Relaxed structures from a DFT study of the intrinsic stacking fault on (111) in a random diamond-cubic Si0.917Sn0.083 alloy

They can include metastable forms and reference structures, such as a clean host or a free molecule. Learned potentials proposed many of the starting structures, and made any amorphous part.

The alloy (Si132Sn12), relaxed in r2SCAN:
144
Lattice="11.7415 -6.7789 0 0 13.5579 0 1.9569 1.1298 19.2122" pbc="T T T"
Si 3.924 4.54 0.224
Si 9.792 7.857 0.339
Si 7.84 -2.212 0.351
Sn 1.941 1.116 0.399
Si 5.881 1.147 0.364
Si 7.811 4.527 0.406
Si 11.725 4.488 0.372
Si 5.875 7.88 0.397
Si 3.93 11.276 0.394
Si 11.74 -2.369 0.457
Si 9.66 1.239 0.462
Si 2.079 8.009 0.475
Si 7.836 -2.062 2.709
Si 5.741 7.841 2.737
Si 9.975 7.806 2.688
Si 11.714 -2.279 2.823
Si 5.872 1.131 2.755
Si 9.782 1.199 2.811
Sn 3.887 4.487 2.772
Si 7.867 4.532 2.789
Si 11.762 4.516 2.763
Si 1.925 7.972 2.827
Si 3.897 11.288 2.769
Si 1.946 1.08 2.95
Sn 7.872 9.048 3.375
Si 5.834 -1.106 3.512
Si 9.8 -1.056 3.561
Si 7.814 2.283 3.575
Si 11.733 2.31 3.582
Si 9.843 5.618 3.578
Si 1.825 5.742 3.629
Si 5.976 5.683 3.648
Si 3.884 9.042 3.611
Si 1.947 12.38 3.62
Si 11.767 -4.531 3.65
Si 3.915 2.105 3.654
Si 5.699 -1.033 5.884
Si 7.831 2.286 5.948
Si 11.78 -4.542 6.032
Si 9.938 -1.004 5.961
Si 3.893 2.262 6.005
Si 11.771 2.3 5.976
Si 5.851 5.6 6.031
Si 9.84 5.595 5.991
Si 1.967 5.669 6.003
Si 3.868 9.04 6.004
Si 1.933 12.409 6.015
Sn 7.843 8.865 6.084
Si 5.854 1.179 6.654
Si 9.822 1.233 6.747
Si 11.797 -2.27 6.771
Si 1.989 1.106 6.809
Si 3.886 4.492 6.773
Si 7.853 4.525 6.781
Si 11.763 4.498 6.819
Si 1.929 7.915 6.808
Si 3.872 11.298 6.8
Sn 7.801 -2.09 6.859
Si 5.684 7.797 6.871
Si 9.969 7.771 6.911
Si 11.877 -2.356 9.14
Si 9.832 1.319 9.131
Si 1.956 1.096 9.204
Sn 5.888 1.122 9.216
Si 3.888 4.524 9.177
Si 11.767 4.539 9.219
Si 7.871 4.583 9.166
Si 1.938 7.906 9.211
Si 5.797 7.868 9.227
Si 3.858 11.24 9.203
Si 9.819 7.879 9.278
Si 7.695 -2.374 9.391
Si 5.867 5.613 9.872
Si 11.783 -4.566 10.003
Sn 9.821 -1.098 9.999
Si 11.782 2.304 10.018
Si 7.952 2.405 10.043
Si 9.818 5.646 10.025
Si 1.963 5.654 9.986
Si 7.783 8.92 10.014
Si 3.871 9.011 10.033
Si 1.967 12.424 10.018
Si 5.771 -1.284 10.09
Si 3.788 2.327 10.071
Si 11.885 -4.592 12.363
Si 5.826 -1.149 12.412
Si 3.893 2.232 12.446
Si 7.868 2.287 12.407
Si 11.751 2.291 12.41
Si 1.88 5.639 12.369
Sn 5.86 5.609 12.424
Si 9.843 5.635 12.392
Si 7.712 8.966 12.381
Si 3.848 9.081 12.416
Si 1.974 12.422 12.402
Si 9.815 -0.971 12.511
Si 7.796 0.027 13.052
Si 3.896 -0.015 13.223
Si 11.754 0.064 13.246
Si 1.978 3.396 13.227
Si 9.81 3.399 13.227
Si 11.783 6.748 13.188
Si 3.742 6.839 13.162
Si 7.972 6.792 13.246
Si 1.931 10.212 13.199
Si 5.826 10.173 13.198
Sn 9.798 -3.398 13.252
Si 5.87 3.213 13.277
Si 3.746 6.707 15.484
Si 3.87 0.019 15.607
Sn 7.841 0.029 15.604
Si 11.757 0.007 15.615
Si 1.907 3.367 15.604
Si 5.846 3.392 15.642
Si 9.848 3.416 15.598
Si 7.991 6.704 15.591
Si 11.755 6.765 15.575
Si 1.959 10.201 15.574
Si 5.858 10.292 15.556
Si 9.801 -3.447 15.811
Si 1.92 1.111 16.341
Si 3.844 4.516 16.332
Si 1.938 7.936 16.279
Sn 5.84 7.879 16.335
Si 9.929 1.233 16.448
Si 7.873 4.474 16.377
Si 11.765 4.546 16.41
Si 3.902 11.332 16.398
Si 7.829 -2.369 16.509
Si 11.75 -2.246 16.46
Si 5.746 1.186 16.471
Si 9.851 7.853 16.483
Si 3.903 4.635 18.694
Si 13.585 7.81 18.688
Si 11.749 -2.287 18.837
Si 5.982 1.056 18.798
Si 9.792 1.177 18.802
Si 7.845 4.521 18.753
Si 11.708 4.55 18.804
Sn 1.951 7.948 18.829
Si 3.934 11.331 18.79
Si 7.832 -2.29 18.871
Si 5.893 7.946 18.877
Si 9.777 7.882 18.853

The alloy (Si132Sn12), relaxed in r2SCAN:
144
Lattice="11.7415 -6.7789 0 0 13.5579 0 -1.9569 1.1298 19.2144" pbc="T T T"
Si 3.922 4.541 0.226
Si 7.84 -2.214 0.33
Si 9.784 7.856 0.336
Si 3.947 -2.279 0.428
Sn 1.941 1.124 0.394
Si 5.89 1.142 0.369
Si -0.006 4.413 0.445
Si 7.812 4.519 0.405
Si 5.886 7.878 0.385
Si -0.027 11.26 0.361
Si 9.652 1.236 0.464
Si 2.072 8.001 0.477
Si 9.96 -5.75 2.687
Si 7.84 -2.066 2.682
Si 5.759 7.833 2.722
Si 0.001 11.282 2.744
Si 5.898 1.126 2.761
Si 9.772 1.191 2.817
Si -0.035 4.502 2.806
Sn 3.889 4.488 2.778
Si 7.871 4.522 2.789
Si 1.913 7.954 2.827
Si 3.927 11.288 2.819
Si 1.949 1.09 2.943
Sn 7.866 -4.497 3.401
Si 5.889 -1.092 3.57
Si 9.789 -1.068 3.555
Si 3.942 2.098 3.637
Si 0.012 2.258 3.625
Si 7.821 2.284 3.611
Si 9.835 5.618 3.576
Si 1.813 5.723 3.641
Si 5.988 5.681 3.641
Si 3.891 9.003 3.585
Si -0.021 9.078 3.582
Si 1.926 12.375 3.564
Si 1.809 12.466 5.924
Si 9.836 -1.069 5.962
Si 5.998 -0.995 5.972
Si 3.939 2.247 5.984
Si -0.004 2.278 5.997
Si 7.852 2.31 6
Si 1.915 5.627 6.023
Si 5.882 5.601 6.024
Si 9.794 5.621 5.989
Si 3.875 8.858 5.954
Si -0.009 9.052 5.979
Sn 7.832 9.025 6.124
Si 1.955 1.151 6.642
Si 3.908 4.497 6.749
Si 7.904 -2.082 6.826
Si 5.908 1.227 6.789
Si 9.795 1.163 6.791
Si -0.031 4.51 6.805
Si 7.849 4.536 6.822
Si 1.896 7.877 6.78
Si -0.037 11.276 6.803
Sn 3.908 11.28 6.801
Si 5.734 7.781 6.901
Si 9.947 7.806 6.887
Si 3.944 4.579 9.141
Si 7.972 -2.311 9.171
Sn 1.967 1.121 9.208
Si 9.776 1.132 9.201
Si 5.923 1.319 9.16
Si -0.032 4.531 9.2
Si 7.856 4.552 9.223
Si 1.91 7.89 9.17
Si -0.063 11.236 9.202
Si 5.842 7.891 9.273
Si 9.81 7.863 9.253
Si 3.785 11.153 9.357
Si 1.953 5.633 9.848
Sn 5.886 -1.101 10.008
Si 9.8 -1.105 10.015
Si 7.879 2.313 10.019
Si 4.03 2.407 10.039
Si 9.798 5.637 10.047
Si 5.89 5.651 10.008
Si -0.027 9.008 10.013
Si 7.855 8.996 9.957
Si -0.114 2.333 10.1
Si 3.851 8.922 10.06
Si 1.865 12.264 10.065
Si 7.963 -4.593 12.332
Si 9.714 -1.132 12.387
Si 3.95 2.292 12.403
Si 7.843 2.295 12.411
Sn 1.947 5.619 12.407
Si 5.926 5.638 12.38
Si 9.805 5.637 12.419
Si 3.787 8.966 12.414
Si -0.057 9.078 12.404
Si 1.918 12.406 12.396
Si 5.889 -0.973 12.519
Si -0.013 2.235 12.465
Si 3.876 0.033 13.054
Si 9.8 -3.386 13.218
Si 7.835 0.064 13.242
Si 5.896 3.401 13.217
Si 9.77 3.427 13.204
Si -0.163 6.844 13.171
Si 7.868 6.75 13.177
Si 1.907 10.178 13.208
Si -0.009 13.539 13.226
Si 1.961 3.225 13.281
Si 4.058 6.787 13.253
Sn 5.887 10.157 13.254
Si -0.163 6.712 15.491
Si 9.732 -3.414 15.597
Sn 3.924 0.031 15.605
Si 7.84 0.005 15.609
Si 1.935 3.395 15.648
Si 5.933 3.416 15.589
Si 9.794 3.42 15.58
Si 4.077 6.699 15.597
Si 7.842 6.766 15.567
Si 1.94 10.295 15.564
Si -0.039 13.575 15.614
Si 5.889 10.108 15.812
Si 9.761 1.155 16.276
Si -0.072 4.517 16.327
Sn 1.928 7.882 16.343
Si 9.746 7.889 16.34
Si 6.015 1.234 16.439
Si 3.959 4.47 16.385
Si 7.849 4.543 16.398
Si -0.009 11.335 16.419
Si 7.835 -2.248 16.456
Si 1.832 1.187 16.483
Si 5.938 7.848 16.48
Si 3.913 11.189 16.505
Si -0.014 4.64 18.688
Si 9.667 7.81 18.692
Si 7.834 -2.289 18.83
Si 2.069 1.055 18.813
Si 5.878 1.175 18.792
Sn 9.769 1.171 18.824
Si 3.929 4.517 18.761
Si 7.787 4.543 18.792
Si 5.864 7.872 18.847
Si 0.028 11.334 18.816
Si 1.98 7.946 18.884
Si 3.918 11.266 18.867

The alloy (Si132Sn12), relaxed in r2SCAN:
144
Lattice="11.7415 -6.7789 0 0 13.5579 0 0 -2.2596 19.2148" pbc="T T T"
Si 3.915 4.53 0.226
Si 7.84 -2.212 0.321
Si 3.94 -2.273 0.396
Sn 1.946 1.123 0.397
Si 5.882 1.144 0.371
Si 7.817 4.51 0.396
Si 11.722 4.48 0.367
Si 5.886 7.881 0.418
Si 9.788 7.857 0.352
Si 11.731 -2.369 0.451
Si 9.652 1.233 0.466
Si 2.064 7.999 0.461
Si 9.965 -5.748 2.707
Si 7.84 -2.065 2.668
Si 3.91 -2.256 2.773
Si 11.705 -2.279 2.817
Si 5.881 1.126 2.768
Si 9.768 1.187 2.819
Sn 3.87 4.459 2.776
Si 7.874 4.502 2.773
Si 5.753 7.839 2.764
Si 1.898 7.957 2.806
Si 0.01 11.282 2.755
Si 1.953 1.089 2.947
Sn 7.874 -4.485 3.418
Si 5.874 -1.104 3.528
Si 1.933 -1.173 3.587
Si 9.784 -1.069 3.561
Si 0.032 2.256 3.648
Si 7.812 2.268 3.616
Si 11.714 2.297 3.587
Si 5.979 5.645 3.599
Si 9.833 5.607 3.567
Si 1.813 5.732 3.63
Si 3.854 9.038 3.556
Si 3.929 2.082 3.69
Si 5.87 -1.071 5.919
Si 3.732 9.108 5.915
Si 1.927 -1.126 5.969
Si 9.828 -1.048 5.971
Si 0.07 2.263 6.026
Si 7.839 2.251 6.009
Si 11.715 2.274 5.986
Si 5.876 5.453 5.951
Si 9.825 5.592 5.976
Si 1.926 5.662 6.009
Sn 7.984 -4.423 6.141
Si 3.918 2.209 6.055
Si 3.905 -2.216 6.635
Si 10.012 -5.775 6.85
Si 11.727 -2.254 6.818
Si 7.854 -1.985 6.836
Si 1.973 1.1 6.807
Si 5.89 1.141 6.793
Si 9.802 1.168 6.798
Si 3.875 4.472 6.753
Si 7.859 4.485 6.817
Si 1.881 7.918 6.794
Si 0.025 11.271 6.801
Sn 5.707 7.818 6.871
Si 9.958 -5.77 9.198
Sn 3.936 -2.26 9.205
Si 11.721 -2.264 9.219
Si 7.873 -2.026 9.196
Si 1.941 1.132 9.2
Si 5.914 1.194 9.173
Si 9.811 1.168 9.206
Si 3.873 4.498 9.151
Si 7.836 4.521 9.224
Si 1.888 7.859 9.196
Si -0.001 11.271 9.2
Si 5.715 7.757 9.411
Si 3.916 2.249 9.852
Sn 7.856 -4.493 9.956
Si 9.84 -1.06 10.038
Si 0.025 2.269 10.017
Si 7.859 2.283 9.996
Si 5.822 5.516 10.048
Si 1.931 5.62 9.999
Si 9.817 5.581 10.012
Si 0.007 9.046 10.019
Si 1.835 -1.067 10.078
Si 5.978 -0.969 10.079
Si 3.804 8.887 10.085
Si 11.674 -4.524 12.39
Si 5.9 -1.095 12.43
Si 9.803 -1.087 12.421
Sn 3.905 2.235 12.41
Si 7.888 2.26 12.376
Si 5.753 5.563 12.405
Si 9.92 5.561 12.37
Si 1.904 5.689 12.394
Si 0.017 9.037 12.403
Si 3.866 9.024 12.41
Si 7.853 -4.362 12.48
Si 1.935 -1.16 12.451
Si 5.84 -3.362 13.049
Si 9.789 -3.325 13.234
Si 0.016 0.002 13.224
Si 7.853 0.023 13.218
Si 11.733 0.046 13.194
Si 9.826 3.353 13.201
Si 1.795 3.459 13.172
Si 3.87 6.785 13.198
Sn 7.84 6.775 13.249
Si 1.939 10.155 13.23
Si 3.905 -0.16 13.279
Si 6.018 3.396 13.262
Si 1.797 3.325 15.493
Si 11.689 -6.805 15.601
Sn 5.885 -3.364 15.602
Si 9.793 -3.385 15.604
Si 3.884 0.01 15.643
Si 7.89 0.034 15.59
Si 6.035 3.31 15.605
Si 9.799 3.372 15.587
Si 0.012 6.811 15.57
Si 3.9 6.901 15.557
Si 1.912 10.188 15.615
Si 7.844 6.72 15.809
Si 11.715 -2.235 16.267
Si 1.881 1.129 16.329
Si 7.97 -2.152 16.437
Si 5.913 1.079 16.384
Si 9.812 1.148 16.404
Sn 3.889 4.492 16.355
Si 11.703 4.499 16.353
Si 1.949 7.943 16.406
Si 9.792 -5.639 16.455
Si 3.79 -2.201 16.467
Si 7.895 4.461 16.491
Si 5.87 7.794 16.507
Si 1.937 1.247 18.688
Si 11.626 4.42 18.703
Si 9.791 -5.682 18.83
Si 4.026 -2.33 18.794
Si 7.831 -2.21 18.792
Sn 11.721 -2.226 18.816
Si 5.883 1.124 18.757
Si 9.753 1.148 18.795
Si 1.982 7.941 18.799
Si 7.821 4.485 18.864
Si 3.942 4.553 18.901
Si 5.874 7.873 18.869

The alloy (Si132Sn12), relaxed in r2SCAN:
144
Lattice="11.7415 -6.7789 0 0 13.5579 0 -1.9569 1.1298 19.2111" pbc="T T T"
Si 3.921 4.55 0.224
Si 7.841 -2.214 0.326
Si 9.796 7.851 0.336
Si 3.939 -2.274 0.419
Sn 1.939 1.121 0.425
Si 5.884 1.151 0.369
Si 7.81 4.519 0.41
Si 5.879 7.885 0.417
Si -0.027 11.26 0.367
Si 9.646 1.232 0.482
Si -0.006 4.409 0.462
Si 2.065 8.003 0.474
Si 9.976 -5.756 2.684
Si 7.838 -2.065 2.677
Si 5.883 1.136 2.76
Si 9.761 1.184 2.839
Si -0.031 4.497 2.826
Sn 3.885 4.506 2.772
Si 7.865 4.521 2.79
Si 5.747 7.849 2.763
Si 1.898 7.96 2.82
Si -0.002 11.282 2.755
Si 3.908 11.3 2.803
Si 1.95 1.089 2.982
Sn 7.887 -4.498 3.378
Si 5.874 -1.092 3.535
Si 9.788 -1.085 3.563
Si 3.936 2.13 3.642
Si 7.807 2.285 3.612
Si 9.828 5.613 3.575
Si 1.815 5.735 3.64
Si 5.985 5.681 3.643
Si 3.852 9.033 3.584
Si -0.032 9.077 3.589
Si 1.922 12.37 3.597
Si 0.02 2.256 3.656
Si 5.884 -0.948 5.902
Si 3.741 8.957 5.932
Si 9.811 -1.092 5.951
Si 0.044 2.251 6.019
Si 3.929 2.292 5.971
Si 7.834 2.309 5.982
Si 1.917 5.645 6.004
Si 5.88 5.617 6.004
Si 9.83 5.59 5.971
Si -0.032 9.044 5.971
Si 1.924 12.389 5.956
Sn 7.999 -4.604 6.078
Si 3.865 0.045 6.583
Si 7.875 0.066 6.73
Si 1.98 3.381 6.747
Si 5.869 3.374 6.797
Si 9.797 3.375 6.785
Si 3.9 6.743 6.752
Si -0.011 6.815 6.775
Si 1.887 10.149 6.785
Sn 5.733 10.235 6.849
Si -0.005 13.547 6.792
Si 9.992 -3.276 6.886
Si 7.872 6.552 6.874
Sn 3.779 0.068 9.13
Si 8.017 0.091 9.104
Si 1.93 3.424 9.142
Si 3.921 6.752 9.146
Si 9.83 -3.373 9.246
Si 5.896 3.421 9.195
Si 9.801 3.402 9.193
Si 7.857 6.696 9.235
Si 0 6.797 9.169
Si 1.915 10.117 9.184
Si -0.079 13.558 9.193
Si 5.871 9.947 9.376
Si 1.948 5.665 9.827
Sn 6.029 -1.178 10.047
Si 9.838 -1.117 9.999
Si 0.028 2.252 10.023
Si 7.858 2.291 9.996
Si 3.893 2.465 10.029
Si 9.781 5.621 10.032
Si 5.877 5.656 9.992
Si 7.909 8.939 9.988
Si -0.025 9.019 10.003
Si 3.841 8.959 10.033
Si 1.761 12.337 10.005
Si 9.708 -1.126 12.387
Si 0.017 2.211 12.43
Si 3.918 2.299 12.406
Si 7.838 2.29 12.407
Sn 1.938 5.62 12.401
Si 9.809 5.637 12.423
Si 5.922 5.651 12.381
Si 7.979 8.943 12.368
Si 3.781 8.974 12.407
Si -0.063 9.08 12.409
Si 1.918 12.413 12.364
Si 5.891 -0.967 12.554
Si 3.868 0.038 13.056
Si 9.825 -3.393 13.2
Si 5.884 3.404 13.201
Si 9.763 3.427 13.208
Si 7.87 6.737 13.208
Si -0.168 6.847 13.182
Si 1.902 10.188 13.197
Si 0 13.533 13.228
Si 7.836 0.069 13.262
Si 1.95 3.231 13.299
Si 4.05 6.795 13.252
Sn 5.889 10.153 13.269
Si -0.162 6.712 15.503
Si 9.747 -3.418 15.586
Sn 3.921 0.031 15.609
Si 7.845 0.008 15.623
Si 5.928 3.417 15.579
Si 9.79 3.418 15.584
Si 4.074 6.705 15.596
Si 7.842 6.759 15.592
Si 1.941 10.305 15.554
Si -0.035 13.574 15.613
Si 1.928 3.403 15.659
Si 5.89 10.104 15.824
Si 9.764 1.156 16.289
Si -0.072 4.518 16.343
Sn 1.931 7.894 16.342
Si 9.755 7.887 16.34
Si 6.014 1.237 16.44
Si 3.958 4.475 16.381
Si 7.846 4.534 16.408
Si -0.01 11.335 16.414
Si 7.845 -2.253 16.451
Si 1.83 1.191 16.485
Si 5.936 7.847 16.495
Si 3.914 11.188 16.51
Si -0.014 4.636 18.703
Si 9.678 7.807 18.689
Si 7.84 -2.294 18.828
Si 2.065 1.061 18.813
Si 5.874 1.179 18.793
Sn 9.765 1.166 18.835
Si 3.928 4.523 18.755
Si 7.786 4.537 18.802
Si 0.023 11.333 18.808
Si 5.861 7.877 18.864
Si 1.981 7.956 18.884
Si 3.915 11.267 18.872

The alloy (Si132Sn12), relaxed in r2SCAN:
144
Lattice="11.7415 -6.7789 0 0 13.5579 0 0 -2.2596 19.2135" pbc="T T T"
Si 3.919 4.546 0.225
Si 7.843 -2.217 0.327
Si 9.793 7.853 0.346
Si 3.939 -2.277 0.413
Sn 1.944 1.12 0.415
Si 5.882 1.157 0.354
Si 7.808 4.516 0.415
Si 11.719 4.479 0.37
Si 5.88 7.883 0.424
Si 11.734 -2.37 0.462
Si 9.648 1.233 0.477
Si 2.065 7.999 0.465
Si 9.972 -5.754 2.697
Si 7.845 -2.072 2.677
Si 5.88 1.144 2.743
Si 3.908 -2.262 2.796
Si 11.709 -2.281 2.829
Si 9.764 1.185 2.829
Sn 3.882 4.495 2.774
Si 7.864 4.513 2.8
Si 5.748 7.849 2.768
Si 1.9 7.958 2.81
Si 0.004 11.278 2.756
Si 1.957 1.084 2.97
Sn 7.882 -4.498 3.414
Si 5.876 -1.084 3.495
Si 1.927 -1.188 3.592
Si 9.786 -1.073 3.564
Si 0.03 2.252 3.648
Si 7.808 2.27 3.615
Si 11.714 2.292 3.587
Si 9.833 5.608 3.573
Si 1.816 5.737 3.635
Si 5.977 5.68 3.638
Si 3.849 9.031 3.586
Si 3.934 2.121 3.658
Si 5.887 -0.934 5.844
Si 3.732 8.957 5.939
Si 1.933 -1.171 5.951
Si 9.807 -1.073 5.954
Si 0.06 2.249 6.008
Si 3.924 2.282 5.995
Si 7.835 2.281 5.989
Si 11.716 2.257 5.969
Si 5.868 5.617 5.995
Si 9.838 5.579 5.968
Si 1.915 5.652 5.997
Sn 7.987 -4.602 6.124
Si 3.883 0.021 6.593
Sn 5.712 -3.276 6.817
Si 10.013 -3.259 6.84
Si 0.009 -0.015 6.789
Si 7.847 0.037 6.773
Si 11.74 0.034 6.792
Si 1.977 3.402 6.759
Si 5.879 3.373 6.771
Si 9.8 3.356 6.771
Si 3.887 6.742 6.771
Si 1.88 10.156 6.789
Si 7.869 6.527 6.86
Si 11.7 -6.794 9.191
Si 9.975 -3.272 9.185
Sn 3.887 -0.016 9.151
Si 7.875 -0.015 9.187
Si 9.796 3.34 9.172
Si 5.899 3.401 9.155
Si 1.952 3.451 9.16
Si 7.838 6.56 9.217
Si 0.012 6.812 9.194
Si 3.907 6.788 9.175
Si 1.881 10.139 9.191
Si 5.725 -3.311 9.354
Si 3.916 2.415 9.882
Sn 7.881 -4.544 9.951
Si 9.845 -1.075 10.026
Si 7.835 2.245 9.973
Si 11.72 2.24 10.007
Si 0.056 2.251 9.995
Si 5.83 5.609 9.99
Si 9.812 5.561 9.997
Si 1.945 5.687 9.988
Si 3.82 9.038 10.008
Si 1.811 -1.217 10.061
Si 5.982 -1.118 10.105
Si 11.679 -4.533 12.385
Si 9.799 -1.093 12.426
Sn 3.903 2.251 12.437
Si 7.886 2.258 12.371
Si 5.756 5.601 12.374
Si 9.924 5.552 12.372
Si 1.897 5.696 12.4
Si 0.013 9.029 12.408
Si 3.876 9.031 12.376
Si 7.85 -4.382 12.489
Si 1.939 -1.194 12.451
Si 5.904 -1.115 12.464
Si 5.842 -3.38 13.083
Si 9.788 -3.336 13.231
Si 0.026 -0.009 13.22
Si 7.853 0.021 13.228
Si 11.725 0.043 13.208
Si 9.825 3.347 13.208
Si 6.024 3.423 13.242
Si 1.785 3.464 13.186
Si 3.868 6.797 13.184
Si 1.945 10.133 13.237
Si 3.902 -0.165 13.274
Sn 7.848 6.765 13.274
Si 1.789 3.329 15.506
Si 3.902 6.912 15.547
Si 11.696 -6.808 15.599
Sn 5.886 -3.373 15.628
Si 9.793 -3.388 15.602
Si 3.881 0.012 15.641
Si 7.89 0.035 15.597
Si 6.039 3.327 15.589
Si 9.798 3.371 15.594
Si 0.007 6.811 15.584
Si 1.917 10.178 15.619
Si 7.847 6.716 15.829
Si 11.708 -2.234 16.28
Si 1.882 1.13 16.339
Sn 3.888 4.503 16.341
Si 11.709 4.497 16.349
Si 7.973 -2.152 16.442
Si 5.912 1.094 16.371
Si 9.808 1.15 16.417
Si 1.95 7.94 16.414
Si 9.798 -5.64 16.457
Si 3.789 -2.2 16.474
Si 7.895 4.46 16.503
Si 5.869 7.789 16.521
Si 5.882 1.14 18.746
Si 1.941 1.247 18.701
Si 11.631 4.418 18.7
Si 9.796 -5.682 18.832
Si 4.023 -2.329 18.803
Si 7.833 -2.21 18.795
Sn 11.717 -2.224 18.827
Si 9.746 1.152 18.808
Si 1.982 7.941 18.806
Si 7.818 4.487 18.874
Si 3.94 4.564 18.886
Si 5.873 7.873 18.88

The alloy (Si132Sn12), relaxed in r2SCAN:
144
Lattice="11.7415 -6.7789 0 0 13.5579 0 1.9569 1.1298 19.214" pbc="T T T"
Si 3.924 4.546 0.219
Si 7.844 -2.212 0.328
Si 9.797 7.852 0.339
Sn 1.939 1.117 0.423
Si 5.883 1.154 0.358
Si 7.807 4.521 0.414
Si 11.718 4.482 0.358
Si 5.874 7.881 0.416
Si 3.936 11.279 0.407
Si 11.733 -2.372 0.472
Si 9.651 1.231 0.496
Si 2.065 8.003 0.463
Si 7.844 -2.062 2.678
Si 5.88 1.14 2.748
Si 11.746 4.506 2.746
Si 9.979 7.804 2.689
Si 11.707 -2.282 2.839
Sn 3.892 4.496 2.767
Si 7.863 4.521 2.797
Si 5.741 7.845 2.76
Si 1.903 7.961 2.812
Si 3.905 11.295 2.788
Si 9.766 1.181 2.852
Si 1.951 1.084 2.976
Sn 7.879 9.06 3.365
Si 5.865 -1.092 3.501
Si 9.783 -1.084 3.6
Si 3.931 2.12 3.646
Si 7.805 2.28 3.61
Si 11.717 2.304 3.582
Si 9.832 5.61 3.57
Si 1.824 5.731 3.623
Si 3.853 9.035 3.587
Si 1.929 12.368 3.595
Si 11.769 -4.526 3.663
Si 5.98 5.681 3.651
Si 5.866 -0.946 5.853
Si 3.739 8.966 5.941
Si 11.796 -4.537 6.028
Si 9.8 -1.093 6.005
Si 3.917 2.281 5.979
Si 7.824 2.298 5.978
Si 11.719 2.277 5.959
Si 1.928 5.644 5.981
Si 5.869 5.621 6.014
Si 9.836 5.584 5.965
Si 1.937 12.386 5.957
Sn 7.976 8.958 6.061
Si 3.874 0.035 6.611
Si 11.763 0.048 6.742
Si 7.816 0.057 6.742
Si 1.985 3.394 6.766
Si 5.858 3.366 6.777
Si 9.793 3.363 6.774
Si 3.882 6.755 6.768
Si 11.752 6.752 6.789
Si 1.891 10.158 6.801
Sn 5.728 10.265 6.846
Si 9.985 -3.313 6.884
Si 7.877 6.557 6.851
Si 7.72 0.084 9.126
Si 11.888 0.1 9.108
Si 9.83 -3.55 9.227
Sn 3.877 -0.001 9.176
Si 1.957 3.426 9.173
Si 5.863 3.43 9.162
Si 9.787 3.373 9.179
Si 7.848 6.708 9.205
Si 11.714 6.727 9.187
Si 3.921 6.801 9.171
Si 1.944 10.148 9.207
Si 5.877 10.14 9.386
Si 5.869 5.662 9.859
Si 11.811 -4.591 9.989
Sn 9.823 -1.106 9.968
Si 7.794 2.307 9.977
Si 11.75 2.272 10
Si 9.781 5.614 10
Si 1.977 5.674 9.964
Si 7.835 8.944 9.993
Si 5.96 -1.176 10.063
Si 3.918 2.417 10.053
Si 3.887 9.035 10.054
Si 1.818 12.338 10.06
Si 11.893 -4.613 12.369
Si 5.881 -1.114 12.409
Si 3.919 2.247 12.442
Si 7.832 2.273 12.382
Si 11.747 2.284 12.408
Si 1.878 5.648 12.365
Sn 5.853 5.625 12.426
Si 9.85 5.637 12.386
Si 7.738 8.978 12.378
Si 3.843 9.075 12.445
Si 1.96 12.408 12.438
Si 9.795 -0.972 12.501
Si 7.812 0.044 13.114
Si 3.911 -0.012 13.198
Si 11.741 0.057 13.236
Si 1.986 3.396 13.212
Si 9.791 3.392 13.195
Si 11.779 6.74 13.223
Si 3.736 6.838 13.192
Si 7.979 6.8 13.242
Si 1.924 10.2 13.227
Si 5.839 10.187 13.179
Sn 9.818 -3.393 13.268
Si 5.874 3.228 13.296
Si 3.744 6.704 15.51
Si 5.863 10.301 15.542
Si 3.875 0.017 15.592
Si 11.75 0 15.608
Si 1.913 3.364 15.594
Si 9.836 3.412 15.576
Si 7.991 6.709 15.589
Si 11.751 6.761 15.602
Si 1.954 10.192 15.596
Sn 7.851 0.035 15.652
Si 5.848 3.399 15.658
Si 9.807 -3.447 15.825
Si 1.926 1.108 16.338
Si 3.841 4.512 16.348
Si 1.925 7.926 16.289
Sn 5.841 7.89 16.334
Si 7.873 4.478 16.377
Si 11.752 4.533 16.414
Si 3.905 11.333 16.397
Si 7.828 -2.375 16.517
Si 11.757 -2.25 16.46
Si 5.739 1.188 16.481
Si 9.94 1.242 16.456
Si 9.846 7.852 16.499
Si 7.843 4.525 18.75
Si 3.898 4.633 18.71
Si 13.591 7.809 18.688
Si 11.753 -2.292 18.835
Si 5.975 1.059 18.809
Si 9.795 1.182 18.805
Si 11.696 4.536 18.811
Sn 1.931 7.94 18.838
Si 3.937 11.332 18.793
Si 7.83 -2.296 18.878
Si 9.773 7.879 18.87
Si 5.892 7.952 18.877
